Relaxed crystal structures

Co2FeO4 (Imma), relaxed in r2SCAN+U:
{"group": "Imma", "cell": {"a": 5.822, "b": 5.88, "c": 8.279}, "sites": [["Co", "4c", 0.25, 0.25, 0.25], ["Co", "4e", 0, 0.25, 0.6229], ["Fe", "4a", 0, 0, 0], ["O", "8h", 0, 0.0299, 0.2437], ["O", "8i", 0.2329, 0.25, 0.0171]]}

Zn4CoO5 (P3m1), relaxed in r2SCAN+U:
{"group": "P3m1", "cell": {"a": 3.238, "c": 26.08}, "sites": [["Zn", "1a", 0, 0, 0], ["Zn", "1a", 0, 0, 0.2006], ["Zn", "1a", 0, 0, 0.4012], ["Zn", "1a", 0, 0, 0.6008], ["Zn", "1a", 0, 0, 0.8004], ["Zn", "1b", "1/3", "2/3", 0.501], ["Zn", "1b", "1/3", "2/3", 0.7006], ["Zn", "1b", "1/3", "2/3", 0.9002], ["Co", "1b", "1/3", "2/3", 0.1001], ["Co", "1b", "1/3", "2/3", 0.3008], ["O", "1a", 0, 0, 0.0757], ["O", "1a", 0, 0, 0.2764], ["O", "1a", 0, 0, 0.4772], ["O", "1a", 0, 0, 0.6767], ["O", "1a", 0, 0, 0.8763], ["O", "1b", "1/3", "2/3", 0.1767], ["O", "1b", "1/3", "2/3", 0.3774], ["O", "1b", "1/3", "2/3", 0.577], ["O", "1b", "1/3", "2/3", 0.7765], ["O", "1b", "1/3", "2/3", 0.9761]]}
